Relaxed structures: AgBiOSe

In AgBiOSe, every Ag atom was replaced by Li or Au. Each began in the structure of AgBiOSe, and the atoms and the lattice relaxed within its symmetry.

AgBiOSe (P4/nmm), relaxed in r2SCAN+D3(BJ) (our DFT code):
{"group": "P4/nmm", "origin": 2, "cell": {"a": 3.973, "c": 9.478}, "sites": [["Ag", "2a", 0.25, 0.75, 0], ["Bi", "2c", 0.25, 0.25, 0.6298], ["O", "2b", 0.25, 0.75, 0.5], ["Se", "2c", 0.25, 0.25, 0.2026]]}

AgBiOSe (P4/nmm), relaxed in rVV10 (our DFT code):
{"group": "P4/nmm", "origin": 2, "cell": {"a": 4.049, "c": 9.719}, "sites": [["Ag", "2a", 0.25, 0.75, 0], ["Bi", "2c", 0.25, 0.25, 0.6291], ["O", "2b", 0.25, 0.75, 0.5], ["Se", "2c", 0.25, 0.25, 0.2033]]}

AgBiOSe (P4/nmm), relaxed in LDA (VASP):
{"group": "P4/nmm", "origin": 2, "cell": {"a": 3.933, "c": 9.318}, "sites": [["Ag", "2a", 0.25, 0.75, 0], ["Bi", "2c", 0.25, 0.25, 0.633], ["O", "2b", 0.25, 0.75, 0.5], ["Se", "2c", 0.25, 0.25, 0.2008]]}

AgBiOSe (P4/nmm), relaxed in HSE06+D3(BJ) (our DFT code):
{"group": "P4/nmm", "origin": 2, "cell": {"a": 3.943, "c": 9.259}, "sites": [["Ag", "2a", 0.25, 0.75, 0], ["Bi", "2c", 0.25, 0.25, 0.6316], ["O", "2b", 0.25, 0.75, 0.5], ["Se", "2c", 0.25, 0.25, 0.2037]]}

LiBiOSe (P4/nmm), relaxed in r2SCAN+D3(BJ) (our DFT code):
{"group": "P4/nmm", "origin": 2, "cell": {"a": 3.954, "c": 8.907}, "sites": [["Bi", "2c", 0.25, 0.25, 0.6379], ["Li", "2a", 0.25, 0.75, 0], ["O", "2b", 0.25, 0.75, 0.5], ["Se", "2c", 0.25, 0.25, 0.1743]]}

LiBiOSe (P4/nmm), relaxed in rVV10 (our DFT code):
{"group": "P4/nmm", "origin": 2, "cell": {"a": 4.025, "c": 9.096}, "sites": [["Bi", "2c", 0.25, 0.25, 0.6377], ["Li", "2a", 0.25, 0.75, 0], ["O", "2b", 0.25, 0.75, 0.5], ["Se", "2c", 0.25, 0.25, 0.173]]}

LiBiOSe (P4/nmm), relaxed in LDA (VASP):
{"group": "P4/nmm", "origin": 2, "cell": {"a": 3.926, "c": 8.811}, "sites": [["Bi", "2c", 0.25, 0.25, 0.6398], ["Li", "2a", 0.25, 0.75, 0], ["O", "2b", 0.25, 0.75, 0.5], ["Se", "2c", 0.25, 0.25, 0.176]]}

LiBiOSe (P4/nmm), relaxed in HSE06+D3(BJ) (our DFT code):
{"group": "P4/nmm", "origin": 2, "cell": {"a": 3.905, "c": 8.74}, "sites": [["Bi", "2c", 0.25, 0.25, 0.6402], ["Li", "2a", 0.25, 0.75, 0], ["O", "2b", 0.25, 0.75, 0.5], ["Se", "2c", 0.25, 0.25, 0.174]]}

AuBiOSe (P4/nmm), unstable to distortion according to a learned potential, relaxed in r2SCAN+D3(BJ) (our DFT code):
{"group": "P4/nmm", "origin": 2, "cell": {"a": 3.937, "c": 9.637}, "sites": [["Au", "2a", 0.25, 0.75, 0], ["Bi", "2c", 0.25, 0.25, 0.63], ["O", "2b", 0.25, 0.75, 0.5], ["Se", "2c", 0.25, 0.25, 0.2084]]}

AuBiOSe (P4/nmm), unstable to distortion according to a learned potential, relaxed in rVV10 (our DFT code):
{"group": "P4/nmm", "origin": 2, "cell": {"a": 4.015, "c": 9.914}, "sites": [["Au", "2a", 0.25, 0.75, 0], ["Bi", "2c", 0.25, 0.25, 0.6288], ["O", "2b", 0.25, 0.75, 0.5], ["Se", "2c", 0.25, 0.25, 0.21]]}

AuBiOSe (P4/nmm), unstable to distortion according to a learned potential, relaxed in LDA (VASP):
{"group": "P4/nmm", "origin": 2, "cell": {"a": 3.903, "c": 9.502}, "sites": [["Au", "2a", 0.25, 0.75, 0], ["Bi", "2c", 0.25, 0.25, 0.6327], ["O", "2b", 0.25, 0.75, 0.5], ["Se", "2c", 0.25, 0.25, 0.2073]]}

AuBiOSe (P4/nmm), unstable to distortion according to a learned potential, relaxed in HSE06+D3(BJ) (our DFT code):
{"group": "P4/nmm", "origin": 2, "cell": {"a": 3.915, "c": 9.359}, "sites": [["Au", "2a", 0.25, 0.75, 0], ["Bi", "2c", 0.25, 0.25, 0.6322], ["O", "2b", 0.25, 0.75, 0.5], ["Se", "2c", 0.25, 0.25, 0.2085]]}

AuBiOSe (P4/nmm), held on the lattice of AgBiOSe, relaxed in r2SCAN+D3(BJ) (our DFT code):
{"group": "P4/nmm", "origin": 2, "cell": {"a": 3.973, "c": 9.478}, "sites": [["Au", "2a", 0.25, 0.75, 0], ["Bi", "2c", 0.25, 0.25, 0.6304], ["O", "2b", 0.25, 0.75, 0.5], ["Se", "2c", 0.25, 0.25, 0.2087]]}

AuBiOSe (P4/nmm), held on the lattice of AgBiOSe, relaxed in rVV10 (our DFT code):
{"group": "P4/nmm", "origin": 2, "cell": {"a": 4.049, "c": 9.719}, "sites": [["Au", "2a", 0.25, 0.75, 0], ["Bi", "2c", 0.25, 0.25, 0.6295], ["O", "2b", 0.25, 0.75, 0.5], ["Se", "2c", 0.25, 0.25, 0.2106]]}

AuBiOSe (P4/nmm), held on the lattice of AgBiOSe, relaxed in LDA (VASP):
{"group": "P4/nmm", "origin": 2, "cell": {"a": 3.933, "c": 9.319}, "sites": [["Au", "2a", 0.25, 0.75, 0], ["Bi", "2c", 0.25, 0.25, 0.6336], ["O", "2b", 0.25, 0.75, 0.5], ["Se", "2c", 0.25, 0.25, 0.2081]]}

AuBiOSe (P4/nmm), held on the lattice of AgBiOSe, relaxed in HSE06+D3(BJ) (our DFT code):
{"group": "P4/nmm", "origin": 2, "cell": {"a": 3.942, "c": 9.258}, "sites": [["Au", "2a", 0.25, 0.75, 0], ["Bi", "2c", 0.25, 0.25, 0.6324], ["O", "2b", 0.25, 0.75, 0.5], ["Se", "2c", 0.25, 0.25, 0.2087]]}
